Relaxed structures: La2V2C3

In La2V2C3, every C atom was replaced by B or Si. Each began in the structure of La2V2C3, and the atoms and the lattice relaxed within its symmetry.

La2V2B3 (C2/m), relaxed in PBEsol (VASP):
{"group": "C2/m", "cell": {"a": 11.015, "b": 4.002, "c": 5.835, "beta": 105.49}, "sites": [["B", "2a", 0, 0, 0], ["B", "4i", 0.1917, 0.5, 0.8092], ["La", "4i", 0.1043, 0.5, 0.3017], ["V", "4i", 0.1576, 0, 0.886]]}

La2V2Si3 (C2/m), unstable to distortion according to a learned potential, relaxed in PBEsol (VASP):
{"group": "C2/m", "cell": {"a": 9.948, "b": 4.26, "c": 7.8, "beta": 114.62}, "sites": [["La", "4i", 0.0757, 0.5, 0.3188], ["Si", "2a", 0, 0, 0], ["Si", "4i", 0.2382, 0.5, 0.7543], ["V", "4i", 0.2174, 0, 0.9092]]}

La2V2B3 (C2/m), held on the lattice of La2V2C3, relaxed in r2SCAN (VASP):
{"group": "C2/m", "cell": {"a": 10.693, "b": 3.66, "c": 5.931, "beta": 105.21}, "sites": [["B", "2a", 0, 0, 0], ["B", "4i", 0.21, 0.5, 0.7911], ["La", "4i", 0.101, 0.5, 0.3179], ["V", "4i", 0.1574, 0, 0.8854]]}

La2V2B3 (C2/m), held on the lattice of La2V2C3, relaxed in PBEsol (VASP):
{"group": "C2/m", "cell": {"a": 10.572, "b": 3.622, "c": 5.872, "beta": 105.04}, "sites": [["B", "2a", 0, 0, 0], ["B", "4i", 0.2186, 0.5, 0.7874], ["La", "4i", 0.0983, 0.5, 0.3231], ["V", "4i", 0.1585, 0, 0.8788]]}
